Relaxed structures from a DFT study of an adlayer of CH on Ni-terminated δ-Ni2Si(100) (axes b < a < c)

They can include metastable forms and reference structures, such as a clean host or a free molecule. Learned potentials proposed many of the starting structures, and made any amorphous part.

A slab (CHNi48Si24), relaxed in rev-vdW-DF2 with the first 32 atoms held:
74
Lattice="10.2355 0 0 -0.551 10.2207 0 0 0 22.5" pbc="T T F"
Ni 0.311 1.679 6
Ni 7.85 4.234 6
Ni 5.154 6.789 6
Ni 2.457 9.344 6
Ni 4.737 0.949 6.646
Ni 2.041 3.504 6.646
Ni 9.58 6.059 6.646
Ni 6.883 8.614 6.646
Si 9.008 0.055 6.872
Si 6.311 2.61 6.872
Si 3.615 5.165 6.872
Si 0.918 7.72 6.872
Si 2.542 1.332 7.232
Si -0.155 3.887 7.232
Si 7.384 6.443 7.232
Si 4.687 8.998 7.232
Ni 8.507 2.226 7.459
Ni 5.81 4.782 7.459
Ni 3.114 7.337 7.459
Ni 0.417 9.892 7.459
Ni 6.777 0.401 8.104
Ni 4.081 2.956 8.104
Ni 1.384 5.511 8.104
Ni 8.923 8.067 8.104
Ni 0.762 2.154 8.508
Ni 8.3 4.709 8.508
Ni 5.604 7.264 8.508
Ni 2.907 9.819 8.508
Ni 9.268 0.329 9.154
Ni 6.571 2.884 9.154
Ni 3.874 5.439 9.154
Ni 1.178 7.994 9.154
Si 2.301 3.779 9.319
Si 7.144 8.888 9.318
Si 5.009 1.235 9.404
Si 9.842 6.336 9.361
Si 8.711 2.474 9.795
Si 6.046 5 9.794
Si 3.34 7.586 9.788
Si 0.653 10.132 9.787
Ni 2.781 1.582 9.925
Ni 0.076 4.134 9.917
Ni 7.617 6.686 9.918
Ni 4.923 9.249 9.926
Ni 7.215 0.823 10.535
Ni 4.48 3.414 10.536
Ni 1.797 5.962 10.531
Ni 9.353 8.503 10.531
Ni 2.542 9.436 11.036
Ni 0.281 1.693 11.065
Ni 7.913 4.301 11.07
Ni 5.168 6.759 11.065
Ni 2.011 3.477 11.532
Ni 6.856 8.582 11.531
Ni 4.746 0.958 11.649
Ni 9.569 6.047 11.597
Si 2.485 1.325 12.239
Si -0.13 3.85 12.243
Si 3.56 5.127 12.164
Si 7.344 6.465 12.242
Ni 3.047 7.337 12.208
Si 4.682 8.941 12.239
Ni 0.419 9.827 12.209
Si 8.42 10.219 12.163
Ni 8.411 2.228 12.266
Ni 5.817 4.686 12.267
Si 0.819 7.618 12.367
Ni 6.792 0.26 12.931
Si 6.074 2.361 12.889
Ni 3.938 2.964 12.931
C 7.372 3.729 12.949
Ni 1.377 5.444 12.903
Ni 8.855 8.056 12.902
H 7.787 4.167 13.868

A slab (CHNi48Si24), relaxed in rev-vdW-DF2 with the first 32 atoms held:
74
Lattice="10.2355 0 0 -0.551 10.2207 0 0 0 22.5" pbc="T T F"
Ni 0.311 1.679 6
Ni 7.85 4.234 6
Ni 5.154 6.789 6
Ni 2.457 9.344 6
Ni 4.737 0.949 6.646
Ni 2.041 3.504 6.646
Ni 9.58 6.059 6.646
Ni 6.883 8.614 6.646
Si 9.008 0.055 6.872
Si 6.311 2.61 6.872
Si 3.615 5.165 6.872
Si 0.918 7.72 6.872
Si 2.542 1.332 7.232
Si -0.155 3.887 7.232
Si 7.384 6.443 7.232
Si 4.687 8.998 7.232
Ni 8.507 2.226 7.459
Ni 5.81 4.782 7.459
Ni 3.114 7.337 7.459
Ni 0.417 9.892 7.459
Ni 6.777 0.401 8.104
Ni 4.081 2.956 8.104
Ni 1.384 5.511 8.104
Ni 8.923 8.067 8.104
Ni 0.762 2.154 8.508
Ni 8.3 4.709 8.508
Ni 5.604 7.264 8.508
Ni 2.907 9.819 8.508
Ni 9.268 0.329 9.154
Ni 6.571 2.884 9.154
Ni 3.874 5.439 9.154
Ni 1.178 7.994 9.154
Si 4.999 1.215 9.338
Si 2.299 3.774 9.325
Si 9.84 6.343 9.368
Si 7.138 8.891 9.353
Si 8.731 2.485 9.778
Si 6.056 5.021 9.783
Si 3.349 7.586 9.757
Si 0.65 10.133 9.793
Ni 2.776 1.569 9.923
Ni 0.095 4.165 9.918
Ni 7.621 6.692 9.935
Ni 4.913 9.241 9.943
Ni 7.193 0.856 10.542
Ni 4.526 3.368 10.524
Ni 9.327 8.519 10.541
Ni 1.83 6.02 10.582
Ni 0.336 1.772 11.003
Ni 7.949 4.317 11.051
Ni 5.122 6.794 11.058
Ni 2.441 9.257 11.108
Ni 2.022 3.469 11.546
Ni 4.674 0.883 11.563
Ni 9.639 6.075 11.625
Ni 6.813 8.555 11.574
Si 3.607 5.049 12.083
Ni 8.475 2.219 12.214
Si -0.139 3.87 12.248
Ni 5.836 4.716 12.204
Ni 0.3 9.954 12.189
Si 8.302 10.212 12.229
Si 2.515 1.298 12.261
Si 6.227 2.493 12.256
Si 7.38 6.415 12.257
Si 0.823 7.775 12.315
Si 4.639 8.946 12.275
Ni 3.129 7.235 12.505
Ni 6.693 0.339 12.901
Ni 4.042 2.898 12.876
Ni 8.824 8.074 12.905
Ni 1.468 5.417 12.989
C 1.709 7.107 13.778
H 1.747 7.351 14.847

A slab (C4H4Ni48Si24), relaxed in rev-vdW-DF2 with the first 32 atoms held:
80
Lattice="10.2355 0 0 -0.551 10.2207 0 0 0 22.5" pbc="T T F"
Ni 0.311 1.679 6
Ni 7.85 4.234 6
Ni 5.154 6.789 6
Ni 2.457 9.344 6
Ni 4.737 0.949 6.646
Ni 2.041 3.504 6.646
Ni 9.58 6.059 6.646
Ni 6.883 8.614 6.646
Si 9.008 0.055 6.872
Si 6.311 2.61 6.872
Si 3.615 5.165 6.872
Si 0.918 7.72 6.872
Si 2.542 1.332 7.232
Si -0.155 3.887 7.232
Si 7.384 6.443 7.232
Si 4.687 8.998 7.232
Ni 8.507 2.226 7.459
Ni 5.81 4.782 7.459
Ni 3.114 7.337 7.459
Ni 0.417 9.892 7.459
Ni 6.777 0.401 8.104
Ni 4.081 2.956 8.104
Ni 1.384 5.511 8.104
Ni 8.923 8.067 8.104
Ni 0.762 2.154 8.508
Ni 8.3 4.709 8.508
Ni 5.604 7.264 8.508
Ni 2.907 9.819 8.508
Ni 9.268 0.329 9.154
Ni 6.571 2.884 9.154
Ni 3.874 5.439 9.154
Ni 1.178 7.994 9.154
Si 5.01 1.236 9.382
Si 2.308 3.786 9.362
Si 9.852 6.347 9.382
Si 7.15 8.897 9.362
Si 8.728 2.477 9.781
Si 6.048 5.015 9.781
Si 3.334 7.587 9.781
Si 0.655 10.126 9.781
Ni 2.783 1.591 9.907
Ni 0.091 4.143 9.907
Ni 7.626 6.701 9.907
Ni 4.933 9.253 9.907
Ni 7.243 0.815 10.552
Ni 4.469 3.443 10.552
Ni 1.85 5.926 10.552
Ni 9.311 8.554 10.552
Ni 7.926 4.314 11.042
Ni 2.533 9.424 11.042
Ni 0.284 1.65 11.085
Ni 5.127 6.761 11.085
Ni 4.748 0.96 11.611
Ni 1.995 3.456 11.602
Ni 9.59 6.07 11.611
Ni 6.837 8.566 11.601
Si 9.012 0.059 12.203
Si 2.485 1.291 12.186
Ni 8.413 2.234 12.248
Si -0.193 3.829 12.186
Ni 5.822 4.687 12.248
Si 3.619 5.17 12.204
Si 7.327 6.401 12.186
Ni 3.02 7.344 12.248
Si 4.649 8.939 12.186
Ni 0.429 9.798 12.248
Si 6.099 2.386 12.718
Si 0.706 7.496 12.718
C 7.379 3.736 12.939
C 1.985 8.846 12.939
Ni 6.704 0.236 12.968
Ni 3.92 2.872 12.968
Ni 1.31 5.346 12.968
Ni 8.762 7.983 12.968
C 2.698 4.197 13.531
C 7.54 9.307 13.53
H 7.774 4.154 13.873
H 2.381 9.264 13.873
H 2.531 4.02 14.608
H 7.373 9.13 14.607

A slab (C4H4Ni48Si24), relaxed in rev-vdW-DF2 with the first 32 atoms held:
80
Lattice="10.2355 0 0 -0.551 10.2207 0 0 0 22.5" pbc="T T F"
Ni 0.311 1.679 6
Ni 7.85 4.234 6
Ni 5.154 6.789 6
Ni 2.457 9.344 6
Ni 4.737 0.949 6.646
Ni 2.041 3.504 6.646
Ni 9.58 6.059 6.646
Ni 6.883 8.614 6.646
Si 9.008 0.055 6.872
Si 6.311 2.61 6.872
Si 3.615 5.165 6.872
Si 0.918 7.72 6.872
Si 2.542 1.332 7.232
Si -0.155 3.887 7.232
Si 7.384 6.443 7.232
Si 4.687 8.998 7.232
Ni 8.507 2.226 7.459
Ni 5.81 4.782 7.459
Ni 3.114 7.337 7.459
Ni 0.417 9.892 7.459
Ni 6.777 0.401 8.104
Ni 4.081 2.956 8.104
Ni 1.384 5.511 8.104
Ni 8.923 8.067 8.104
Ni 0.762 2.154 8.508
Ni 8.3 4.709 8.508
Ni 5.604 7.264 8.508
Ni 2.907 9.819 8.508
Ni 9.268 0.329 9.154
Ni 6.571 2.884 9.154
Ni 3.874 5.439 9.154
Ni 1.178 7.994 9.154
Si 5.006 1.225 9.374
Si 2.305 3.783 9.384
Si 9.841 6.343 9.374
Si 7.151 8.897 9.372
Si 8.753 2.457 9.77
Si 6.061 5.038 9.754
Si 3.357 7.601 9.754
Si 0.634 10.15 9.77
Ni 2.796 1.594 9.901
Ni 0.093 4.155 9.901
Ni 7.63 6.701 9.941
Ni 4.933 9.257 9.941
Ni 7.169 0.895 10.551
Ni 4.528 3.417 10.569
Ni 1.82 5.982 10.569
Ni 9.395 8.484 10.551
Ni 0.373 1.744 11.034
Ni 5.218 6.857 11.043
Ni 7.888 4.212 11.056
Ni 2.433 9.381 11.056
Ni 4.694 0.905 11.641
Ni 9.539 6.014 11.641
Ni 6.917 8.65 11.607
Ni 2.002 3.463 11.676
Si 3.627 5.178 12.044
Si 6.334 2.61 12.145
Si 0.917 7.743 12.145
Si 2.518 1.258 12.179
Si 10.008 3.86 12.179
Ni 5.806 4.777 12.203
Si 7.322 6.436 12.233
Ni 3.109 7.332 12.203
Si 4.684 8.936 12.233
Ni 8.527 2.139 12.259
Ni 0.328 9.908 12.259
Si 8.263 10.07 12.765
C 10.096 1.203 12.949
Ni 6.643 0.335 12.972
Ni 4.005 2.87 13.002
Ni 1.302 5.431 13.002
Ni 8.864 7.929 12.972
C 2.732 4.233 13.412
C 5.396 1.661 13.476
C 0.019 6.755 13.477
H 0.274 1.639 13.866
H 2.612 4.106 14.503
H 5.207 1.519 14.556
H -0.112 6.559 14.556

A slab (C4H4Ni48Si24), relaxed in rev-vdW-DF2 with the first 32 atoms held:
80
Lattice="10.2355 0 0 -0.551 10.2207 0 0 0 22.5" pbc="T T F"
Ni 0.311 1.679 6
Ni 7.85 4.234 6
Ni 5.154 6.789 6
Ni 2.457 9.344 6
Ni 4.737 0.949 6.646
Ni 2.041 3.504 6.646
Ni 9.58 6.059 6.646
Ni 6.883 8.614 6.646
Si 9.008 0.055 6.872
Si 6.311 2.61 6.872
Si 3.615 5.165 6.872
Si 0.918 7.72 6.872
Si 2.542 1.332 7.232
Si -0.155 3.887 7.232
Si 7.384 6.443 7.232
Si 4.687 8.998 7.232
Ni 8.507 2.226 7.459
Ni 5.81 4.782 7.459
Ni 3.114 7.337 7.459
Ni 0.417 9.892 7.459
Ni 6.777 0.401 8.104
Ni 4.081 2.956 8.104
Ni 1.384 5.511 8.104
Ni 8.923 8.067 8.104
Ni 0.762 2.154 8.508
Ni 8.3 4.709 8.508
Ni 5.604 7.264 8.508
Ni 2.907 9.819 8.508
Ni 9.268 0.329 9.154
Ni 6.571 2.884 9.154
Ni 3.874 5.439 9.154
Ni 1.178 7.994 9.154
Si 2.297 3.782 9.29
Si 5.013 1.235 9.409
Si 9.845 6.343 9.384
Si 7.168 8.9 9.389
Si 8.712 2.475 9.786
Si 6.045 5.011 9.774
Si 3.341 7.603 9.771
Si 0.667 10.126 9.771
Ni 2.784 1.592 9.921
Ni 0.075 4.141 9.897
Ni 7.628 6.71 9.893
Ni 4.957 9.257 9.907
Ni 4.476 3.425 10.521
Ni 7.258 0.797 10.56
Ni 1.775 6.017 10.569
Ni 9.39 8.495 10.637
Ni 7.865 4.29 11.046
Ni 5.147 6.768 11.05
Ni 2.639 9.495 11.03
Ni 0.281 1.683 11.052
Ni 2.018 3.521 11.495
Ni 9.535 5.967 11.646
Ni 4.791 1.056 11.66
Ni 6.886 8.567 11.652
Si 3.545 5.148 12.097
Si 7.255 6.365 12.144
Si 9.075 0.07 12.207
Si 2.509 1.427 12.24
Si -0.13 3.751 12.198
Ni 3.084 7.38 12.215
Si 4.696 9.001 12.192
Ni 0.511 9.9 12.17
Ni 8.384 2.242 12.262
Ni 5.774 4.668 12.274
Si 0.765 7.579 12.495
C 2.027 8.898 12.871
Ni 6.747 0.281 12.988
Si 6.064 2.422 12.97
Ni 3.926 3.031 12.958
C 7.379 3.764 12.961
Ni 1.312 5.357 12.962
Ni 8.704 7.79 13.093
C 7.607 9.291 13.489
C -0.185 6.468 13.61
H 2.377 9.269 13.842
H 7.819 4.233 13.851
H 9.714 6.045 14.564
H 7.359 9.21 14.563

A slab (C4H4Ni48Si24), relaxed in rev-vdW-DF2 with the first 32 atoms held:
80
Lattice="10.2355 0 0 -0.551 10.2207 0 0 0 22.5" pbc="T T F"
Ni 0.311 1.679 6
Ni 7.85 4.234 6
Ni 5.154 6.789 6
Ni 2.457 9.344 6
Ni 4.737 0.949 6.646
Ni 2.041 3.504 6.646
Ni 9.58 6.059 6.646
Ni 6.883 8.614 6.646
Si 9.008 0.055 6.872
Si 6.311 2.61 6.872
Si 3.615 5.165 6.872
Si 0.918 7.72 6.872
Si 2.542 1.332 7.232
Si -0.155 3.887 7.232
Si 7.384 6.443 7.232
Si 4.687 8.998 7.232
Ni 8.507 2.226 7.459
Ni 5.81 4.782 7.459
Ni 3.114 7.337 7.459
Ni 0.417 9.892 7.459
Ni 6.777 0.401 8.104
Ni 4.081 2.956 8.104
Ni 1.384 5.511 8.104
Ni 8.923 8.067 8.104
Ni 0.762 2.154 8.508
Ni 8.3 4.709 8.508
Ni 5.604 7.264 8.508
Ni 2.907 9.819 8.508
Ni 9.268 0.329 9.154
Ni 6.571 2.884 9.154
Ni 3.874 5.439 9.154
Ni 1.178 7.994 9.154
Si 4.996 1.222 9.324
Si 2.299 3.798 9.373
Si 9.847 6.341 9.38
Si 7.163 8.888 9.373
Si 8.743 2.473 9.761
Si 6.043 5.03 9.761
Si 3.339 7.591 9.765
Si 0.659 10.131 9.765
Ni 2.779 1.608 9.899
Ni 0.09 4.147 9.918
Ni 7.63 6.701 9.918
Ni 4.95 9.249 9.899
Ni 7.248 0.822 10.55
Ni 4.475 3.449 10.55
Ni 1.795 5.998 10.628
Ni 9.387 8.503 10.628
Ni 7.859 4.244 11.041
Ni 2.573 9.467 10.987
Ni 0.333 1.696 11.054
Ni 5.169 6.811 11.054
Ni 4.763 0.976 11.555
Ni 2.005 3.497 11.635
Ni 9.516 5.992 11.642
Ni 6.878 8.578 11.635
Si 9.063 0.04 12.194
Si 2.564 1.34 12.196
Ni 8.445 2.191 12.243
Si 6.24 2.534 12.203
Si 10.004 3.783 12.186
Ni 5.778 4.718 12.243
Si 3.597 5.219 12.194
Si 7.284 6.361 12.186
Ni 3.109 7.411 12.2
Si 4.694 9.021 12.196
Ni 0.492 9.891 12.2
Si 0.77 7.564 12.483
Ni 6.733 0.334 12.94
Ni 4.016 2.909 12.94
C 2.016 8.879 12.876
Ni 1.206 5.292 13.086
Ni 8.713 7.877 13.086
C 2.728 4.191 13.503
C 7.532 9.337 13.503
C -0.225 6.514 13.609
H 2.375 9.258 13.841
H 9.61 6.091 14.538
H 2.609 3.974 14.579
H 7.321 9.208 14.579

A slab (C6H6Ni48Si24), relaxed in rev-vdW-DF2 with the first 32 atoms held:
84
Lattice="10.2355 0 0 -0.551 10.2207 0 0 0 22.5" pbc="T T F"
Ni 0.311 1.679 6
Ni 7.85 4.234 6
Ni 5.154 6.789 6
Ni 2.457 9.344 6
Ni 4.737 0.949 6.646
Ni 2.041 3.504 6.646
Ni 9.58 6.059 6.646
Ni 6.883 8.614 6.646
Si 9.008 0.055 6.872
Si 6.311 2.61 6.872
Si 3.615 5.165 6.872
Si 0.918 7.72 6.872
Si 2.542 1.332 7.232
Si -0.155 3.887 7.232
Si 7.384 6.443 7.232
Si 4.687 8.998 7.232
Ni 8.507 2.226 7.459
Ni 5.81 4.782 7.459
Ni 3.114 7.337 7.459
Ni 0.417 9.892 7.459
Ni 6.777 0.401 8.104
Ni 4.081 2.956 8.104
Ni 1.384 5.511 8.104
Ni 8.923 8.067 8.104
Ni 0.762 2.154 8.508
Ni 8.3 4.709 8.508
Ni 5.604 7.264 8.508
Ni 2.907 9.819 8.508
Ni 9.268 0.329 9.154
Ni 6.571 2.884 9.154
Ni 3.874 5.439 9.154
Ni 1.178 7.994 9.154
Si 5 1.244 9.381
Si 2.307 3.8 9.366
Si 9.861 6.34 9.366
Si 7.163 8.892 9.381
Si 8.74 2.472 9.755
Si 6.028 5.046 9.755
Si 3.342 7.578 9.772
Si 0.669 10.124 9.755
Ni 2.787 1.606 9.89
Ni 0.09 4.146 9.899
Ni 7.644 6.702 9.89
Ni 4.95 9.275 9.851
Ni 7.199 0.846 10.569
Ni 4.496 3.425 10.599
Ni 9.367 8.506 10.598
Ni 1.837 5.989 10.705
Ni 5.253 6.937 11.003
Ni 2.599 9.452 11.004
Ni 0.329 1.658 11.056
Ni 7.828 4.251 11.055
Ni 1.972 3.492 11.608
Ni 9.572 5.991 11.609
Ni 4.74 1.004 11.667
Ni 6.937 8.62 11.668
Si 9.955 3.755 12.143
Si 4.763 9.079 12.126
Si 9.097 0.035 12.211
Si 2.477 1.324 12.154
Ni 8.443 2.16 12.214
Si 6.286 2.699 12.21
Ni 5.737 4.859 12.181
Si 7.381 6.379 12.154
Ni 3.22 7.451 12.237
Ni 0.497 9.822 12.179
Si 3.378 5.07 12.502
Si 0.837 7.479 12.502
C 4.678 6.329 12.875
C 2.022 8.847 12.876
Ni 6.747 0.369 13.044
Ni 3.896 2.803 13.08
Ni 8.781 7.876 13.08
Ni 1.063 5.173 13.189
C 5.41 1.693 13.508
C 7.589 9.326 13.509
C 2.476 3.975 13.675
C -0.208 6.52 13.674
H 5.059 6.7 13.834
H 2.37 9.249 13.835
H 5.31 1.437 14.577
H 2.129 3.515 14.61
H 9.585 6.151 14.61
H 7.338 9.21 14.577

A slab (C6H6Ni48Si24), relaxed in rev-vdW-DF2 with the first 32 atoms held:
84
Lattice="10.2355 0 0 -0.551 10.2207 0 0 0 22.5" pbc="T T F"
Ni 0.311 1.679 6
Ni 7.85 4.234 6
Ni 5.154 6.789 6
Ni 2.457 9.344 6
Ni 4.737 0.949 6.646
Ni 2.041 3.504 6.646
Ni 9.58 6.059 6.646
Ni 6.883 8.614 6.646
Si 9.008 0.055 6.872
Si 6.311 2.61 6.872
Si 3.615 5.165 6.872
Si 0.918 7.72 6.872
Si 2.542 1.332 7.232
Si -0.155 3.887 7.232
Si 7.384 6.443 7.232
Si 4.687 8.998 7.232
Ni 8.507 2.226 7.459
Ni 5.81 4.782 7.459
Ni 3.114 7.337 7.459
Ni 0.417 9.892 7.459
Ni 6.777 0.401 8.104
Ni 4.081 2.956 8.104
Ni 1.384 5.511 8.104
Ni 8.923 8.067 8.104
Ni 0.762 2.154 8.508
Ni 8.3 4.709 8.508
Ni 5.604 7.264 8.508
Ni 2.907 9.819 8.508
Ni 9.268 0.329 9.154
Ni 6.571 2.884 9.154
Ni 3.874 5.439 9.154
Ni 1.178 7.994 9.154
Si 5.01 1.25 9.383
Si 2.309 3.799 9.364
Si 9.862 6.343 9.38
Si 7.162 8.895 9.382
Si 8.712 2.471 9.774
Si 6.022 5.012 9.783
Si 3.345 7.579 9.776
Si 0.668 10.123 9.766
Ni 2.789 1.601 9.896
Ni 0.089 4.144 9.881
Ni 7.639 6.702 9.861
Ni 4.948 9.271 9.87
Ni 7.245 0.783 10.545
Ni 4.421 3.475 10.6
Ni 9.351 8.505 10.59
Ni 1.832 5.981 10.695
Ni 7.857 4.281 11.035
Ni 5.261 6.876 11.015
Ni 2.623 9.489 11.017
Ni 0.247 1.625 11.072
Ni 4.807 1.079 11.627
Ni 1.944 3.452 11.585
Ni 9.572 5.978 11.629
Ni 6.929 8.621 11.664
Si 9.963 3.703 12.117
Si 7.371 6.421 12.112
Si 2.484 1.296 12.156
Ni 8.313 2.212 12.247
Ni 3.228 7.453 12.206
Si 4.743 9.113 12.151
Ni 0.487 9.799 12.175
Si 9.08 0.072 12.251
Ni 5.801 4.794 12.264
Si 3.362 5.035 12.475
Si 0.856 7.457 12.507
C 4.657 6.289 12.841
C 2.03 8.84 12.872
Ni 6.77 0.315 13.019
Si 6.023 2.44 12.989
C 7.329 3.761 12.954
Ni 3.832 2.832 13.056
Ni 8.791 7.879 13.072
Ni 1.056 5.13 13.183
C 7.607 9.322 13.545
C 2.483 3.995 13.736
C -0.205 6.497 13.662
H 7.794 4.219 13.836
H 5.031 6.654 13.806
H 2.369 9.235 13.838
H 9.599 6.164 14.615
H 7.394 9.156 14.614
H 2.164 3.59 14.707

A slab (C6H6Ni48Si24), relaxed in rev-vdW-DF2 with the first 32 atoms held:
84
Lattice="10.2355 0 0 -0.551 10.2207 0 0 0 22.5" pbc="T T F"
Ni 0.311 1.679 6
Ni 7.85 4.234 6
Ni 5.154 6.789 6
Ni 2.457 9.344 6
Ni 4.737 0.949 6.646
Ni 2.041 3.504 6.646
Ni 9.58 6.059 6.646
Ni 6.883 8.614 6.646
Si 9.008 0.055 6.872
Si 6.311 2.61 6.872
Si 3.615 5.165 6.872
Si 0.918 7.72 6.872
Si 2.542 1.332 7.232
Si -0.155 3.887 7.232
Si 7.384 6.443 7.232
Si 4.687 8.998 7.232
Ni 8.507 2.226 7.459
Ni 5.81 4.782 7.459
Ni 3.114 7.337 7.459
Ni 0.417 9.892 7.459
Ni 6.777 0.401 8.104
Ni 4.081 2.956 8.104
Ni 1.384 5.511 8.104
Ni 8.923 8.067 8.104
Ni 0.762 2.154 8.508
Ni 8.3 4.709 8.508
Ni 5.604 7.264 8.508
Ni 2.907 9.819 8.508
Ni 9.268 0.329 9.154
Ni 6.571 2.884 9.154
Ni 3.874 5.439 9.154
Ni 1.178 7.994 9.154
Si 5.008 1.234 9.373
Si 2.319 3.797 9.377
Si 9.85 6.344 9.373
Si 7.161 8.908 9.377
Si 8.727 2.48 9.766
Si 6.051 5.015 9.766
Si 3.334 7.59 9.766
Si 0.658 10.125 9.766
Ni 2.785 1.608 9.888
Ni 0.108 4.146 9.887
Ni 7.628 6.718 9.888
Ni 4.95 9.256 9.887
Ni 7.216 0.85 10.606
Ni 4.505 3.418 10.605
Ni 1.823 5.961 10.606
Ni 9.347 8.528 10.605
Ni 7.956 4.346 10.998
Ni 2.563 9.457 10.998
Ni 0.312 1.679 11.052
Ni 5.154 6.79 11.052
Ni 4.736 0.946 11.631
Ni 2.045 3.508 11.636
Ni 9.578 6.056 11.631
Ni 6.887 8.619 11.636
Si -0.161 3.804 12.149
Si 4.681 8.915 12.149
Si 9.039 0.089 12.194
Si 2.459 1.321 12.15
Ni 8.456 2.267 12.206
Ni 5.851 4.732 12.205
Si 3.646 5.2 12.194
Si 7.301 6.432 12.15
Ni 3.062 7.377 12.206
Ni 0.458 9.842 12.205
Si 6.171 2.461 12.615
Si 0.778 7.571 12.615
C 7.428 3.79 12.9
C 2.035 8.9 12.901
Ni 6.606 0.195 13.081
Ni 3.888 2.774 13.08
Ni 1.213 5.306 13.081
Ni 8.73 7.884 13.08
C 2.739 4.239 13.51
C 7.581 9.349 13.51
C 5.142 1.374 13.658
C -0.252 6.484 13.658
H 7.813 4.198 13.842
H 2.42 9.308 13.843
H 4.712 0.918 14.555
H 2.62 4.109 14.601
H 9.553 6.028 14.555
H 7.462 9.22 14.601

A slab (C6H6Ni48Si24), relaxed in rev-vdW-DF2 with the first 32 atoms held:
84
Lattice="10.2355 0 0 -0.551 10.2207 0 0 0 22.5" pbc="T T F"
Ni 0.311 1.679 6
Ni 7.85 4.234 6
Ni 5.154 6.789 6
Ni 2.457 9.344 6
Ni 4.737 0.949 6.646
Ni 2.041 3.504 6.646
Ni 9.58 6.059 6.646
Ni 6.883 8.614 6.646
Si 9.008 0.055 6.872
Si 6.311 2.61 6.872
Si 3.615 5.165 6.872
Si 0.918 7.72 6.872
Si 2.542 1.332 7.232
Si -0.155 3.887 7.232
Si 7.384 6.443 7.232
Si 4.687 8.998 7.232
Ni 8.507 2.226 7.459
Ni 5.81 4.782 7.459
Ni 3.114 7.337 7.459
Ni 0.417 9.892 7.459
Ni 6.777 0.401 8.104
Ni 4.081 2.956 8.104
Ni 1.384 5.511 8.104
Ni 8.923 8.067 8.104
Ni 0.762 2.154 8.508
Ni 8.3 4.709 8.508
Ni 5.604 7.264 8.508
Ni 2.907 9.819 8.508
Ni 9.268 0.329 9.154
Ni 6.571 2.884 9.154
Ni 3.874 5.439 9.154
Ni 1.178 7.994 9.154
Si 2.307 3.785 9.317
Si 5.017 1.23 9.38
Si 9.845 6.354 9.381
Si 7.162 8.909 9.37
Si 8.74 2.462 9.776
Si 6.051 5.014 9.764
Si 3.333 7.589 9.763
Si 0.64 10.137 9.776
Ni 2.795 1.596 9.877
Ni 0.095 4.154 9.878
Ni 7.631 6.719 9.878
Ni 4.95 9.26 9.878
Ni 4.531 3.379 10.55
Ni 1.781 5.984 10.55
Ni 7.243 0.862 10.699
Ni 9.358 8.557 10.7
Ni 0.418 1.792 11.016
Ni 7.934 4.318 11.003
Ni 2.536 9.432 11.004
Ni 5.087 6.719 11.071
Ni 4.745 0.898 11.636
Ni 2.12 3.588 11.554
Ni 9.529 6.064 11.636
Ni 6.821 8.549 11.61
Si 7.238 6.363 12.113
Si 4.616 8.848 12.113
Si 2.573 1.462 12.172
Ni 8.624 2.324 12.242
Si -0.027 3.925 12.172
Ni 5.823 4.649 12.236
Si 3.597 5.147 12.209
Ni 2.982 7.342 12.236
Ni 0.508 10.013 12.242
Si 8.284 10.093 12.439
Si 6.278 2.362 12.523
Si 0.672 7.673 12.523
C 10.064 1.169 12.867
C 7.451 3.757 12.879
C 2.001 8.92 12.879
Ni 4.062 2.908 12.997
Ni 1.337 5.49 12.998
Ni 6.479 0.077 13.179
Ni 8.615 7.751 13.18
C 5.175 1.433 13.671
C -0.197 6.523 13.671
C 7.33 9.086 13.661
H 0.176 1.536 13.842
H 7.815 4.185 13.82
H 2.41 9.306 13.82
H 4.75 1.108 14.628
H 9.737 6.079 14.628
H 6.971 8.707 14.631

A slab (C8H8Ni48Si24), relaxed in rev-vdW-DF2 with the first 32 atoms held:
88
Lattice="10.2355 0 0 -0.551 10.2207 0 0 0 22.5" pbc="T T F"
Ni 0.311 1.679 6
Ni 7.85 4.234 6
Ni 5.154 6.789 6
Ni 2.457 9.344 6
Ni 4.737 0.949 6.646
Ni 2.041 3.504 6.646
Ni 9.58 6.059 6.646
Ni 6.883 8.614 6.646
Si 9.008 0.055 6.872
Si 6.311 2.61 6.872
Si 3.615 5.165 6.872
Si 0.918 7.72 6.872
Si 2.542 1.332 7.232
Si -0.155 3.887 7.232
Si 7.384 6.443 7.232
Si 4.687 8.998 7.232
Ni 8.507 2.226 7.459
Ni 5.81 4.782 7.459
Ni 3.114 7.337 7.459
Ni 0.417 9.892 7.459
Ni 6.777 0.401 8.104
Ni 4.081 2.956 8.104
Ni 1.384 5.511 8.104
Ni 8.923 8.067 8.104
Ni 0.762 2.154 8.508
Ni 8.3 4.709 8.508
Ni 5.604 7.264 8.508
Ni 2.907 9.819 8.508
Ni 9.268 0.329 9.154
Ni 6.571 2.884 9.154
Ni 3.874 5.439 9.154
Ni 1.178 7.994 9.154
Si 5.017 1.244 9.364
Si 2.32 3.799 9.363
Si 9.859 6.354 9.364
Si 7.162 8.909 9.364
Ni 2.798 1.603 9.847
Si 8.728 2.46 9.771
Ni 0.102 4.158 9.848
Si 6.032 5.015 9.772
Ni 7.641 6.714 9.848
Si 3.335 7.571 9.771
Ni 4.944 9.269 9.848
Si 0.639 10.125 9.772
Ni 7.212 0.859 10.651
Ni 4.516 3.414 10.65
Ni 1.818 5.971 10.651
Ni 9.357 8.526 10.652
Ni 0.362 1.732 11.012
Ni 7.9 4.287 11.013
Ni 5.203 6.841 11.012
Ni 2.508 9.397 11.013
Ni 4.726 0.936 11.611
Ni 2.03 3.493 11.609
Ni 9.568 6.046 11.61
Ni 6.871 8.601 11.61
Si 2.515 1.304 12.082
Si -0.182 3.858 12.082
Si 7.355 6.412 12.082
Si 4.66 8.968 12.082
Ni 8.533 2.253 12.26
Ni 5.835 4.808 12.261
Ni 3.139 7.364 12.26
Ni 0.444 9.92 12.259
Si 6.148 2.436 12.521
Si 3.451 4.992 12.521
Si 0.753 7.547 12.521
Si 8.293 10.101 12.52
C 10.078 1.183 12.883
C 7.382 3.739 12.883
C 4.685 6.295 12.884
C 1.988 8.849 12.883
Ni 6.536 0.145 13.171
Ni 3.84 2.701 13.171
Ni 1.142 5.256 13.171
Ni 8.679 7.809 13.171
C 5.172 1.406 13.695
C 2.475 3.961 13.695
C -0.222 6.516 13.695
C 7.317 9.072 13.694
H 0.226 1.588 13.826
H 7.766 4.144 13.826
H 5.07 6.7 13.827
H 2.372 9.254 13.826
H 4.78 0.993 14.633
H 2.082 3.547 14.634
H 9.622 6.102 14.633
H 6.925 8.661 14.634
